Relaxed structures from a DFT study of these cases:
- the reaction EtSH → SEt* + H* (by S-H scission, opening one of the surface's Si-O bonds; EtSH = ethanethiol) on amorphous SiO2 with 4.1 OH per nm²
- the reaction OH* + EtSH → SEt* + H2O (EtSH = ethanethiol) on amorphous SiO2 with 4.1 OH per nm²
- ethanethiol adsorbed on amorphous SiO2 with 4.1 OH per nm²

They can include metastable forms and reference structures, such as a clean host or a free molecule. Learned potentials proposed many of the starting structures, and made any amorphous part.

A slab (C2H18O60SSi29), relaxed in r2SCAN+rVV10 with the first 34 atoms held:
110
Lattice="12.0481 0 0 -0.1842 12.0409 0 0 0 30" pbc="T T F"
H 6.495 8.504 6
H 1.397 2.37 6.221
H 5.891 4.253 6.189
H 11.44 11.547 6.236
O 0.269 11.59 6.618
O 0.771 2.226 6.933
O 8.161 3.645 7.092
H 10.634 4.226 7.212
Si 6.606 3.958 7.436
Si 6.571 8.685 7.449
Si 0.771 0.764 7.654
O 7.192 10.182 7.744
H 2.94 4.14 7.884
Si 9.444 3.98 8.027
O 5.941 2.668 8.148
O 7.549 7.546 8.092
O 5.076 8.57 8.086
O 2.237 0.405 8.21
O 6.488 5.182 8.481
O 9.145 0.083 8.704
O 11.695 0.874 8.784
O 9.067 5.368 8.81
O 3.884 10.753 8.875
O 9.703 2.679 8.951
Si 7.654 6.183 8.968
Si 7.948 10.878 9
Si 3.326 0.06 9.346
Si 10.2 1.178 9.301
Si 4.285 9.267 9.312
O 8.806 9.659 9.647
O 2.968 8.441 9.835
O 6.863 11.426 10.101
O 5.329 9.28 10.562
O 2.308 11.819 10.685
Si 3.019 4.296 9.327
O 3.026 5.892 9.453
O 4.471 1.163 9.66
Si 5.367 2.513 9.67
O 4.382 3.743 9.992
O 1.803 3.598 10.147
O 7.32 6.42 10.535
Si 2.856 7.018 10.566
O 6.526 2.62 10.813
O 10.348 1.095 10.902
Si 9.196 9.472 11.216
O 1.409 6.777 11.26
O 11.722 3.28 11.538
O 10.679 10.001 11.501
O 4.134 7.027 11.578
Si 1.287 3.314 11.656
O 9.002 7.957 11.714
Si 7.106 11.486 11.706
O 9.036 3.179 11.777
Si 10.446 2.364 11.914
Si 4.962 8.401 11.911
O 7.961 0.858 12.042
Si 7.605 2.431 12.014
Si 7.657 7.08 11.967
Si 2.006 0.281 12.139
O 8.175 10.356 12.102
O 1.944 1.921 12.213
O 0.33 11.79 12.376
O 6.405 7.991 12.494
O 1.689 4.571 12.638
Si 1.173 6.126 12.73
O 5.863 11.314 12.727
O 3.963 9.26 12.842
Si 11.414 10.584 12.817
O 7.944 6.038 13.162
O 11.709 6.154 13.322
O 2.764 11.633 13.27
O 10.727 1.837 13.405
O 0.221 9.325 13.364
O 7.121 2.757 13.524
O 1.962 7.18 13.697
O 10.354 11.24 13.874
Si 3.367 10.277 13.952
H 3.273 2.965 14.112
Si 1.165 8.457 14.361
Si 5.955 11.267 14.38
Si 10.31 0.713 14.493
H 8.029 10.435 14.59
Si 8.256 6.419 14.726
O 8.752 0.959 14.831
Si 11.207 6.588 14.831
O 9.71 7.161 14.762
O 6.225 0.722 14.945
Si 7.379 1.851 14.882
O 2.28 9.498 14.875
O 7.125 10.25 14.872
O 4.569 10.675 14.935
H 5.036 4.476 15.018
H 3.478 5.314 15.011
C 3.362 3.157 15.181
H 7.022 8.267 15.161
O 7.113 7.329 15.384
O 0.153 7.75 15.414
C 4.034 4.486 15.453
H 3.902 2.32 15.624
O 8.395 5.05 15.597
O 11.185 0.886 15.832
H 0.021 1.273 15.763
S 1.63 3.062 15.778
H 11.952 4.706 15.823
O 11.169 5.283 15.798
H 9.308 4.873 15.883
H 7.542 3.685 16.088
O 7.236 2.762 16.183
H 4.139 4.67 16.523
H 1.89 3.066 17.096

A slab (C2H18O60SSi29), relaxed in r2SCAN+rVV10 with the first 34 atoms held:
110
Lattice="12.0481 0 0 -0.1842 12.0409 0 0 0 30" pbc="T T F"
H 6.495 8.504 6
H 1.397 2.37 6.221
H 5.891 4.253 6.189
H 11.44 11.547 6.236
O 0.269 11.59 6.618
O 0.771 2.226 6.933
O 8.161 3.645 7.092
H 10.634 4.226 7.212
Si 6.606 3.958 7.436
Si 6.571 8.685 7.449
Si 0.771 0.764 7.654
O 7.192 10.182 7.744
H 2.94 4.14 7.884
Si 9.444 3.98 8.027
O 5.941 2.668 8.148
O 7.549 7.546 8.092
O 5.076 8.57 8.086
O 2.237 0.405 8.21
O 6.488 5.182 8.481
O 9.145 0.083 8.704
O 11.695 0.874 8.784
O 9.067 5.368 8.81
O 3.884 10.753 8.875
O 9.703 2.679 8.951
Si 7.654 6.183 8.968
Si 7.948 10.878 9
Si 3.326 0.06 9.346
Si 10.2 1.178 9.301
Si 4.285 9.267 9.312
O 8.806 9.659 9.647
O 2.968 8.441 9.835
O 6.863 11.426 10.101
O 5.329 9.28 10.562
O 2.308 11.819 10.685
Si 3.014 4.291 9.329
O 3.013 5.887 9.457
O 4.471 1.163 9.661
Si 5.366 2.514 9.669
O 4.382 3.744 9.991
O 1.803 3.581 10.145
O 7.318 6.421 10.534
Si 2.852 7.018 10.567
O 6.531 2.619 10.806
O 10.344 1.092 10.903
Si 9.195 9.47 11.215
O 1.404 6.791 11.262
O 11.724 3.27 11.55
O 10.679 9.996 11.499
O 4.134 7.025 11.574
Si 1.291 3.309 11.66
O 8.997 7.958 11.717
Si 7.103 11.486 11.706
O 9.038 3.173 11.791
Si 10.449 2.355 11.921
Si 4.959 8.399 11.91
Si 7.602 2.432 12.013
Si 7.653 7.078 11.966
Si 2.008 0.279 12.141
O 7.954 0.858 12.052
O 8.177 10.358 12.103
O 1.947 1.916 12.22
O 0.331 11.785 12.37
O 6.403 7.99 12.495
O 1.693 4.577 12.623
Si 1.171 6.126 12.727
O 5.858 11.308 12.723
O 3.961 9.255 12.844
Si 11.419 10.578 12.812
O 7.939 6.033 13.158
O 11.706 6.157 13.313
O 2.76 11.624 13.272
O 10.728 1.817 13.41
O 0.22 9.321 13.368
O 7.103 2.765 13.517
O 1.96 7.177 13.698
O 10.355 11.235 13.87
Si 3.363 10.27 13.955
H 3.078 3.068 14.25
Si 1.162 8.449 14.365
Si 5.947 11.265 14.375
Si 10.283 0.697 14.483
H 8.007 10.382 14.487
Si 8.256 6.407 14.723
O 8.737 0.984 14.838
H 5.012 4.533 14.82
Si 11.205 6.576 14.826
O 9.707 7.153 14.756
O 6.212 0.722 14.937
Si 7.351 1.863 14.874
O 2.278 9.49 14.88
O 7.128 10.256 14.863
O 4.567 10.667 14.937
H 3.505 5.441 14.979
H 7.009 8.245 15.167
C 3.325 3.299 15.284
C 4.082 4.61 15.388
O 7.111 7.309 15.39
O 0.148 7.74 15.414
O 8.404 5.035 15.587
H 3.905 2.478 15.705
O 11.215 0.839 15.802
H 1.205 2.248 15.827
H -0.069 4.717 15.84
O 11.167 5.263 15.78
H 9.323 4.863 15.86
H 7.529 3.693 16.082
O 7.224 2.768 16.182
S 1.76 3.402 16.239
H 4.341 4.843 16.421
H 10.794 1.06 16.634

A slab (C2H18O60SSi29), relaxed in r2SCAN+rVV10 with the first 34 atoms held:
110
Lattice="12.0481 0 0 -0.1842 12.0409 0 0 0 30" pbc="T T F"
H 6.495 8.504 6
H 1.397 2.37 6.221
H 5.891 4.253 6.189
H 11.44 11.547 6.236
O 0.269 11.59 6.618
O 0.771 2.226 6.933
O 8.161 3.645 7.092
H 10.634 4.226 7.212
Si 6.606 3.958 7.436
Si 6.571 8.685 7.449
Si 0.771 0.764 7.654
O 7.192 10.182 7.744
H 2.94 4.14 7.884
Si 9.444 3.98 8.027
O 5.941 2.668 8.148
O 7.549 7.546 8.092
O 5.076 8.57 8.086
O 2.237 0.405 8.21
O 6.488 5.182 8.481
O 9.145 0.083 8.704
O 11.695 0.874 8.784
O 9.067 5.368 8.81
O 3.884 10.753 8.875
O 9.703 2.679 8.951
Si 7.654 6.183 8.968
Si 7.948 10.878 9
Si 3.326 0.06 9.346
Si 10.2 1.178 9.301
Si 4.285 9.267 9.312
O 8.806 9.659 9.647
O 2.968 8.441 9.835
O 6.863 11.426 10.101
O 5.329 9.28 10.562
O 2.308 11.819 10.685
Si 3.018 4.297 9.328
O 3.018 5.892 9.459
O 4.471 1.164 9.661
Si 5.367 2.514 9.67
O 4.383 3.745 9.99
O 1.804 3.597 10.147
O 7.318 6.42 10.534
Si 2.853 7.02 10.573
O 6.531 2.622 10.809
O 10.353 1.097 10.903
Si 9.195 9.469 11.214
O 1.41 6.785 11.277
O 11.727 3.279 11.548
O 10.682 9.992 11.493
O 4.135 7.03 11.579
Si 1.295 3.315 11.66
O 8.999 7.957 11.713
Si 7.108 11.491 11.704
O 9.044 3.177 11.789
Si 10.455 2.361 11.92
Si 4.962 8.402 11.912
O 7.971 0.86 12.032
Si 7.609 2.432 12.011
Si 7.654 7.078 11.966
Si 2.008 0.282 12.139
O 8.178 10.359 12.104
O 1.947 1.917 12.207
O 0.332 11.784 12.372
O 6.408 7.997 12.493
O 1.69 4.571 12.641
Si 1.176 6.123 12.745
O 5.865 11.329 12.727
O 3.967 9.263 12.846
Si 11.429 10.566 12.804
O 7.937 6.039 13.162
O 11.716 6.154 13.343
O 0.24 9.312 13.349
O 2.763 11.632 13.271
O 10.744 1.823 13.409
O 7.117 2.751 13.519
O 1.972 7.169 13.716
O 10.363 11.209 13.872
Si 3.369 10.28 13.954
H 4.107 3.048 14.375
Si 1.175 8.45 14.364
H 7.994 10.361 14.433
Si 5.954 11.276 14.38
Si 10.303 0.686 14.462
H 1.673 2.629 14.659
Si 8.254 6.435 14.723
O 9.705 7.187 14.734
O 8.752 0.946 14.802
Si 11.199 6.6 14.845
Si 7.383 1.853 14.877
O 2.28 9.503 14.879
O 7.131 10.254 14.851
O 4.569 10.684 14.938
O 6.23 0.725 14.96
H 3.337 4.527 14.951
C 3.58 3.497 15.219
H 7.016 8.286 15.151
O 7.114 7.35 15.379
O 0.15 7.767 15.419
C 2.331 2.691 15.523
O 8.403 5.075 15.603
O 11.255 0.892 15.764
H 2.588 1.68 15.84
O 11.119 5.323 15.834
H 9.32 4.922 15.898
H 4.26 3.511 16.071
H 7.581 3.696 16.068
H 11.922 4.805 16.085
O 7.302 2.764 16.18
H 11.214 0.227 16.454
H 0.397 2.586 16.919
S 1.401 3.48 16.89

A slab (C2H18O60SSi29), relaxed in r2SCAN+rVV10 with the first 34 atoms held:
110
Lattice="12.0481 0 0 -0.1842 12.0409 0 0 0 30" pbc="T T F"
H 6.495 8.504 6
H 1.397 2.37 6.221
H 5.891 4.253 6.189
H 11.44 11.547 6.236
O 0.269 11.59 6.618
O 0.771 2.226 6.933
O 8.161 3.645 7.092
H 10.634 4.226 7.212
Si 6.606 3.958 7.436
Si 6.571 8.685 7.449
Si 0.771 0.764 7.654
O 7.192 10.182 7.744
H 2.94 4.14 7.884
Si 9.444 3.98 8.027
O 5.941 2.668 8.148
O 7.549 7.546 8.092
O 5.076 8.57 8.086
O 2.237 0.405 8.21
O 6.488 5.182 8.481
O 9.145 0.083 8.704
O 11.695 0.874 8.784
O 9.067 5.368 8.81
O 3.884 10.753 8.875
O 9.703 2.679 8.951
Si 7.654 6.183 8.968
Si 7.948 10.878 9
Si 3.326 0.06 9.346
Si 10.2 1.178 9.301
Si 4.285 9.267 9.312
O 8.806 9.659 9.647
O 2.968 8.441 9.835
O 6.863 11.426 10.101
O 5.329 9.28 10.562
O 2.308 11.819 10.685
Si 3.019 4.294 9.328
O 3.013 5.889 9.46
O 4.47 1.165 9.661
Si 5.368 2.514 9.671
O 4.386 3.747 9.99
O 1.809 3.584 10.146
O 7.318 6.418 10.535
Si 2.85 7.02 10.57
O 6.527 2.622 10.814
O 10.352 1.095 10.901
Si 9.195 9.469 11.215
O 1.403 6.785 11.269
O 11.727 3.28 11.54
O 10.681 9.991 11.499
O 4.131 7.028 11.578
Si 1.293 3.31 11.657
O 8.998 7.956 11.713
Si 7.108 11.49 11.705
O 9.042 3.18 11.777
Si 10.452 2.364 11.911
Si 4.961 8.401 11.911
O 7.969 0.86 12.033
Si 7.61 2.432 12.013
Si 7.654 7.077 11.967
Si 2.007 0.278 12.141
O 8.178 10.359 12.103
O 1.94 1.916 12.223
O 0.331 11.781 12.367
O 6.405 7.993 12.491
O 1.692 4.571 12.632
Si 1.169 6.121 12.735
O 5.866 11.326 12.729
O 3.967 9.259 12.847
Si 11.429 10.567 12.809
O 7.939 6.04 13.165
O 11.712 6.141 13.342
O 2.761 11.624 13.27
O 10.736 1.827 13.399
O 0.238 9.31 13.353
O 7.137 2.751 13.527
O 1.968 7.167 13.705
O 10.373 11.214 13.881
Si 3.369 10.276 13.957
H 3.71 3.161 14.065
Si 1.173 8.446 14.364
Si 5.955 11.273 14.381
Si 10.317 0.695 14.467
H 8.013 10.397 14.503
Si 8.253 6.44 14.726
O 9.707 7.186 14.742
O 8.761 0.927 14.809
Si 11.196 6.587 14.846
Si 7.4 1.844 14.88
H 1.312 2.786 14.865
H 4.922 4.161 14.872
O 2.284 9.491 14.88
O 7.128 10.248 14.858
O 4.571 10.68 14.937
O 6.242 0.722 14.959
C 4.054 3.518 15.038
H 7.02 8.296 15.142
H 2.673 5.181 15.179
O 7.111 7.36 15.373
O 0.154 7.75 15.417
H 4.372 2.658 15.627
O 8.389 5.084 15.613
O 11.288 0.955 15.733
C 2.964 4.297 15.745
O 11.113 5.31 15.834
H 11.875 4.688 15.94
H 9.308 4.921 15.899
S 1.484 3.283 16.102
H 7.592 3.686 16.076
O 7.329 2.75 16.189
H 11.227 0.408 16.517
H 3.295 4.635 16.729

A slab (C2H18O60SSi29), relaxed in r2SCAN+rVV10 with the first 34 atoms held:
110
Lattice="12.0481 0 0 -0.1842 12.0409 0 0 0 30" pbc="T T F"
H 6.495 8.504 6
H 1.397 2.37 6.221
H 5.891 4.253 6.189
H 11.44 11.547 6.236
O 0.269 11.59 6.618
O 0.771 2.226 6.933
O 8.161 3.645 7.092
H 10.634 4.226 7.212
Si 6.606 3.958 7.436
Si 6.571 8.685 7.449
Si 0.771 0.764 7.654
O 7.192 10.182 7.744
H 2.94 4.14 7.884
Si 9.444 3.98 8.027
O 5.941 2.668 8.148
O 7.549 7.546 8.092
O 5.076 8.57 8.086
O 2.237 0.405 8.21
O 6.488 5.182 8.481
O 9.145 0.083 8.704
O 11.695 0.874 8.784
O 9.067 5.368 8.81
O 3.884 10.753 8.875
O 9.703 2.679 8.951
Si 7.654 6.183 8.968
Si 7.948 10.878 9
Si 3.326 0.06 9.346
Si 10.2 1.178 9.301
Si 4.285 9.267 9.312
O 8.806 9.659 9.647
O 2.968 8.441 9.835
O 6.863 11.426 10.101
O 5.329 9.28 10.562
O 2.308 11.819 10.685
Si 3.016 4.293 9.329
O 3.016 5.89 9.455
O 4.471 1.164 9.66
Si 5.367 2.514 9.669
O 4.385 3.745 9.99
O 1.808 3.59 10.154
O 7.321 6.42 10.535
Si 2.855 7.018 10.568
O 6.531 2.62 10.807
O 10.35 1.096 10.902
Si 9.196 9.471 11.215
O 1.412 6.784 11.272
O 11.73 3.275 11.549
O 10.679 10.001 11.5
O 4.14 7.024 11.572
Si 1.297 3.31 11.668
O 9.002 7.958 11.714
Si 7.106 11.489 11.704
O 9.041 3.178 11.782
Si 10.452 2.362 11.917
Si 4.966 8.396 11.909
O 7.965 0.859 12.038
Si 7.608 2.432 12.01
Si 7.66 7.077 11.966
Si 2.008 0.281 12.141
O 8.174 10.356 12.104
O 1.954 1.917 12.223
O 0.33 11.79 12.375
O 6.41 7.991 12.493
O 1.694 4.574 12.64
Si 1.177 6.124 12.74
O 5.861 11.32 12.724
Si 11.42 10.581 12.813
O 3.971 9.249 12.85
O 7.946 6.033 13.159
O 11.712 6.164 13.327
O 2.765 11.614 13.261
O 10.729 1.828 13.407
O 0.227 9.323 13.363
O 7.115 2.756 13.516
O 1.969 7.178 13.708
O 10.354 11.226 13.878
Si 3.369 10.269 13.953
Si 1.168 8.455 14.362
H 7.997 10.367 14.444
Si 5.952 11.271 14.376
Si 10.296 0.704 14.475
H 3.138 3.558 14.473
Si 8.26 6.414 14.723
O 9.707 7.171 14.747
O 8.741 0.958 14.817
Si 11.203 6.592 14.835
O 6.218 0.724 14.947
Si 7.368 1.856 14.874
O 2.282 9.495 14.881
O 7.131 10.254 14.854
O 4.568 10.677 14.937
H 7.013 8.254 15.157
H 3.434 1.233 15.384
O 7.113 7.318 15.385
O 0.153 7.756 15.418
H 1.75 1.767 15.542
C 3.226 3.357 15.539
O 8.413 5.047 15.592
O 11.253 0.937 15.759
O 11.149 5.297 15.81
C 2.773 1.949 15.875
H 4.256 3.522 15.855
H 9.328 4.881 15.882
H 2.687 5.681 15.935
H -0.051 4.839 15.981
H 7.559 3.689 16.076
O 7.248 2.766 16.177
S 2.174 4.55 16.449
H 11.127 0.406 16.546
H 2.822 1.765 16.949

A slab (C2H18O60SSi29), relaxed in r2SCAN+rVV10 with the first 34 atoms held:
110
Lattice="12.0481 0 0 -0.1842 12.0409 0 0 0 30" pbc="T T F"
H 6.495 8.504 6
H 1.397 2.37 6.221
H 5.891 4.253 6.189
H 11.44 11.547 6.236
O 0.269 11.59 6.618
O 0.771 2.226 6.933
O 8.161 3.645 7.092
H 10.634 4.226 7.212
Si 6.606 3.958 7.436
Si 6.571 8.685 7.449
Si 0.771 0.764 7.654
O 7.192 10.182 7.744
H 2.94 4.14 7.884
Si 9.444 3.98 8.027
O 5.941 2.668 8.148
O 7.549 7.546 8.092
O 5.076 8.57 8.086
O 2.237 0.405 8.21
O 6.488 5.182 8.481
O 9.145 0.083 8.704
O 11.695 0.874 8.784
O 9.067 5.368 8.81
O 3.884 10.753 8.875
O 9.703 2.679 8.951
Si 7.654 6.183 8.968
Si 7.948 10.878 9
Si 3.326 0.06 9.346
Si 10.2 1.178 9.301
Si 4.285 9.267 9.312
O 8.806 9.659 9.647
O 2.968 8.441 9.835
O 6.863 11.426 10.101
O 5.329 9.28 10.562
O 2.308 11.819 10.685
Si 3.013 4.29 9.331
O 3.001 5.886 9.464
O 4.471 1.165 9.661
Si 5.366 2.515 9.668
O 4.384 3.746 9.989
O 1.807 3.575 10.151
O 7.322 6.421 10.535
Si 2.85 7.02 10.572
O 6.535 2.622 10.802
O 10.35 1.092 10.903
Si 9.204 9.472 11.213
O 1.404 6.792 11.278
O 10.692 9.992 11.494
O 11.733 3.267 11.564
O 4.136 7.026 11.573
Si 1.302 3.302 11.668
O 9.001 7.961 11.716
Si 7.11 11.487 11.704
O 9.044 3.174 11.791
Si 10.453 2.353 11.924
Si 4.955 8.404 11.913
O 7.959 0.861 12.046
Si 7.605 2.434 12.009
Si 7.653 7.086 11.965
Si 2.024 0.273 12.149
O 8.192 10.367 12.101
O 1.954 1.91 12.23
O 0.351 11.77 12.393
O 6.404 8 12.491
O 1.704 4.571 12.631
Si 1.183 6.119 12.742
O 5.87 11.303 12.723
O 3.95 9.254 12.841
Si 11.429 10.565 12.814
O 7.94 6.049 13.166
O 2.795 11.627 13.265
O 10.727 1.811 13.414
O 11.723 6.125 13.355
O 0.215 9.299 13.374
O 7.102 2.766 13.511
O 1.97 7.166 13.717
O 10.355 11.222 13.863
Si 3.379 10.276 13.968
Si 1.177 8.449 14.372
Si 5.967 11.257 14.375
Si 10.275 0.68 14.477
H 8.043 10.405 14.464
H 3.267 2.189 14.66
Si 8.247 6.446 14.725
O 8.734 0.988 14.828
Si 11.211 6.591 14.847
O 9.716 7.161 14.758
O 6.211 0.718 14.932
Si 7.345 1.863 14.866
O 2.281 9.499 14.881
O 7.172 10.271 14.854
O 4.608 10.622 14.934
H 7.048 8.325 15.154
H 1.08 3.18 15.31
H 2.343 4.428 15.339
O 7.125 7.384 15.374
O 0.167 7.74 15.431
O 8.359 5.082 15.61
C 3.056 2.422 15.705
O 11.197 0.764 15.806
C 1.995 3.507 15.816
H 9.257 4.919 15.939
O 11.137 5.306 15.851
H 1.404 0.734 16.036
H 11.936 4.804 16.04
H 7.497 3.706 16.061
H 3.994 2.744 16.163
O 7.228 2.772 16.172
S 2.618 0.894 16.593
H 10.871 1.243 16.57
H 1.77 3.711 16.865

A slab (H12O60Si29), relaxed in r2SCAN+rVV10 with the first 34 atoms held:
101
Lattice="12.0481 0 0 -0.1842 12.0409 0 0 0 30" pbc="T T F"
H 6.495 8.504 6
H 1.397 2.37 6.221
H 5.891 4.253 6.189
H 11.44 11.547 6.236
O 0.269 11.59 6.618
O 0.771 2.226 6.933
O 8.161 3.645 7.092
H 10.634 4.226 7.212
Si 6.606 3.958 7.436
Si 6.571 8.685 7.449
Si 0.771 0.764 7.654
O 7.192 10.182 7.744
H 2.94 4.14 7.884
Si 9.444 3.98 8.027
O 5.941 2.668 8.148
O 7.549 7.546 8.092
O 5.076 8.57 8.086
O 2.237 0.405 8.21
O 6.488 5.182 8.481
O 9.145 0.083 8.704
O 11.695 0.874 8.784
O 9.067 5.368 8.81
O 3.884 10.753 8.875
O 9.703 2.679 8.951
Si 7.654 6.183 8.968
Si 7.948 10.878 9
Si 3.326 0.06 9.346
Si 10.2 1.178 9.301
Si 4.285 9.267 9.312
O 8.806 9.659 9.647
O 2.968 8.441 9.835
O 6.863 11.426 10.101
O 5.329 9.28 10.562
O 2.308 11.819 10.685
Si 3.017 4.295 9.329
O 3.017 5.892 9.453
O 4.471 1.164 9.66
Si 5.367 2.514 9.67
O 4.386 3.747 9.988
O 1.809 3.596 10.157
O 7.323 6.419 10.536
Si 2.854 7.018 10.568
O 6.53 2.623 10.809
O 10.352 1.095 10.902
Si 9.197 9.473 11.215
O 1.409 6.779 11.271
O 11.731 3.277 11.549
O 10.682 9.997 11.501
O 4.136 7.026 11.574
Si 1.299 3.309 11.669
O 9.002 7.96 11.715
Si 7.106 11.491 11.705
O 9.044 3.18 11.777
Si 10.453 2.363 11.914
Si 4.961 8.4 11.91
O 7.965 0.862 12.035
Si 7.609 2.435 12.01
Si 7.656 7.083 11.966
Si 2.012 0.279 12.143
O 8.179 10.362 12.103
O 1.948 1.913 12.218
O 0.337 11.779 12.376
O 6.407 7.997 12.49
O 1.69 4.568 12.65
Si 1.18 6.119 12.738
O 5.863 11.322 12.724
O 3.964 9.253 12.846
Si 11.425 10.573 12.815
O 7.942 6.052 13.171
O 11.714 6.137 13.341
O 2.768 11.62 13.268
O 10.729 1.829 13.405
O 0.22 9.31 13.369
O 7.131 2.76 13.521
O 1.963 7.172 13.71
O 10.365 11.225 13.881
Si 3.371 10.273 13.956
Si 1.171 8.45 14.368
Si 5.951 11.278 14.377
Si 10.3 0.702 14.473
H 8.013 10.413 14.475
Si 8.236 6.46 14.731
O 8.742 0.935 14.809
Si 11.197 6.598 14.832
O 9.706 7.18 14.761
O 6.222 0.73 14.947
Si 7.38 1.852 14.874
O 2.281 9.495 14.881
O 7.138 10.267 14.854
O 4.575 10.668 14.937
H 7.03 8.341 15.135
O 7.112 7.404 15.368
O 0.154 7.744 15.423
O 8.343 5.109 15.631
O 11.246 0.956 15.761
O 11.113 5.303 15.824
H 11.826 4.662 15.859
H 9.25 4.926 15.927
H 7.535 3.701 16.068
O 7.312 2.756 16.184
H 11.037 0.52 16.588

A slab (C2H16O59SSi29), relaxed in r2SCAN+rVV10 with the first 34 atoms held:
107
Lattice="12.0481 0 0 -0.1842 12.0409 0 0 0 30" pbc="T T F"
H 6.495 8.504 6
H 1.397 2.37 6.221
H 5.891 4.253 6.189
H 11.44 11.547 6.236
O 0.269 11.59 6.618
O 0.771 2.226 6.933
O 8.161 3.645 7.092
H 10.634 4.226 7.212
Si 6.606 3.958 7.436
Si 6.571 8.685 7.449
Si 0.771 0.764 7.654
O 7.192 10.182 7.744
H 2.94 4.14 7.884
Si 9.444 3.98 8.027
O 5.941 2.668 8.148
O 7.549 7.546 8.092
O 5.076 8.57 8.086
O 2.237 0.405 8.21
O 6.488 5.182 8.481
O 9.145 0.083 8.704
O 11.695 0.874 8.784
O 9.067 5.368 8.81
O 3.884 10.753 8.875
O 9.703 2.679 8.951
Si 7.654 6.183 8.968
Si 7.948 10.878 9
Si 3.326 0.06 9.346
Si 10.2 1.178 9.301
Si 4.285 9.267 9.312
O 8.806 9.659 9.647
O 2.968 8.441 9.835
O 6.863 11.426 10.101
O 5.329 9.28 10.562
O 2.308 11.819 10.685
Si 3.01 4.295 9.332
O 3.013 5.891 9.464
O 4.47 1.163 9.658
Si 5.362 2.514 9.665
O 4.378 3.744 9.99
O 1.799 3.603 10.161
O 7.302 6.467 10.512
Si 2.857 7.022 10.574
O 6.531 2.622 10.792
O 10.343 1.094 10.903
Si 9.189 9.48 11.219
O 1.412 6.796 11.283
O 10.669 10.015 11.5
O 11.724 3.274 11.56
O 4.138 7.03 11.582
Si 1.291 3.311 11.674
O 9.007 7.968 11.74
Si 7.088 11.493 11.709
O 9.033 3.166 11.772
Si 10.445 2.357 11.927
Si 4.977 8.399 11.919
Si 7.594 2.44 12.005
Si 7.67 7.074 11.953
Si 2.007 0.284 12.139
O 7.939 0.864 12.065
O 8.158 10.356 12.105
O 1.957 1.921 12.218
O 0.323 11.805 12.361
O 6.412 7.947 12.52
O 1.686 4.578 12.653
Si 1.166 6.127 12.741
O 5.839 11.314 12.716
Si 11.408 10.607 12.81
O 3.988 9.241 12.875
O 7.999 5.898 12.997
O 11.699 6.154 13.336
O 2.752 11.608 13.259
O 10.736 1.809 13.407
O 0.219 9.347 13.355
O 7.054 2.807 13.488
O 1.935 7.173 13.738
H 5.738 5.021 13.945
O 10.343 11.25 13.869
Si 3.374 10.279 13.964
H 7.937 10.278 14.337
H 5.066 6.585 14.432
Si 1.143 8.478 14.362
Si 5.947 11.311 14.376
Si 10.259 0.71 14.49
Si 8.515 5.709 14.519
O 9.206 4.233 14.615
O 8.724 1.06 14.833
C 5.423 5.622 14.796
O 6.19 0.785 14.899
Si 7.336 1.923 14.857
Si 11.266 6.52 14.883
O 9.679 6.798 14.899
O 2.279 9.493 14.881
O 7.15 10.367 14.882
O 4.561 10.716 14.945
H 3.484 4.747 14.97
H 9.965 4.162 15.21
O 0.093 7.795 15.409
C 4.358 4.91 15.606
O 11.17 0.814 15.824
O 11.509 5.236 15.863
S 6.899 5.985 15.856
H 4.709 3.941 15.962
O 7.185 2.787 16.197
H 7.233 3.758 16.177
H 0.335 5.067 16.218
H 4.051 5.505 16.468
H 10.763 1.172 16.614
